Monoclinic K2BaCd2O4 from first principles

This crystal was built from Cs2BaCd2O4 (C2/m; itself a constructed crystal) by replacing Cs by K.

The geometry is from HSE06 (our DFT code, 420 eV cutoff) under symmetry constraints. Single-point runs followed with r2SCAN+rVV10 (VASP). Values from r2SCAN (our DFT code) and the machine-learned potential MACE-MPA-0+D3(BJ) follow a separate relaxation.

Computing times, on virtual CPUs of a shared AMD EPYC server
Method | k-points | One run
HSE06 (our DFT code) | 4×4×4 | 1.8 min on 2 CPUs
r2SCAN (our DFT code) | 6×6×6 | 1.7 min on 1 CPU
r2SCAN+rVV10 (VASP) | 6×6×6 | not given
MS1 (VASP) | 6×6×6 | not given
DD-RSH-CAM (our DFT code) | 4×4×4 | 1.7 min on 2 CPUs
MACE-MPA-0+D3(BJ) | n/a | under 1 s on 1 CPU
One run is the wall time to compute the 9-atom cell from scratch, at fixed geometry with those k-points, plus any analysis of its bands, orbitals and charges, which differs between methods. One run of DD-RSH-CAM (our DFT code) leaves out the run for its permittivity. Semilocal runs correct the energies, forces and stresses of HSE06 (our DFT code) for a coarse k-mesh, and a single run's time leaves them out.

The HSE06 k-mesh is coarse, which can put its gap about 0.05 eV off.

{"space_group": "C2/m (No. 12)", "abc_angstrom": [12.711, 3.836, 9.301], "angles": [90, 127.14, 90], "sites": [["O", "4i", 0.2235, 0, 0.3388], ["O", "4i", 0.4363, 0, 0.1376], ["Cd", "4i", 0.3703, 0, 0.6235], ["K", "4i", 0.181, 0, 0.7901], ["Ba", "2a", 0, 0, 0]]}

K has 5 O at 2.75 to 2.89 Å; Ba has 6 O at 2.68 to 2.69 Å; Cd has 4 O at 2.09 to 2.39 Å.

Band gap (eV): HSE06 gives 2.75, r2SCAN gives 1.81, r2SCAN+rVV10 gives 1.73
Formation energy (eV/atom): HSE06 gives −1.444, r2SCAN gives −1.618, MACE-MPA-0+D3(BJ) gives −1.622
Volume per atom (Å³): HSE06 gives 20.08, r2SCAN gives 19.86, MACE-MPA-0+D3(BJ) gives 20.34
Bulk modulus (GPa): MACE-MPA-0+D3(BJ) gives 44
Harmonic-mean electron mass (m_e): r2SCAN gives 0.477
Shear modulus (GPa): MACE-MPA-0+D3(BJ) gives 22

In HSE06 the gap is nearly direct. The hybrid DD-RSH-CAM in our DFT code disagrees on the band gap, giving 4.24 eV.

At 0 K, HSE06 finds no imaginary vibration at the zone centre.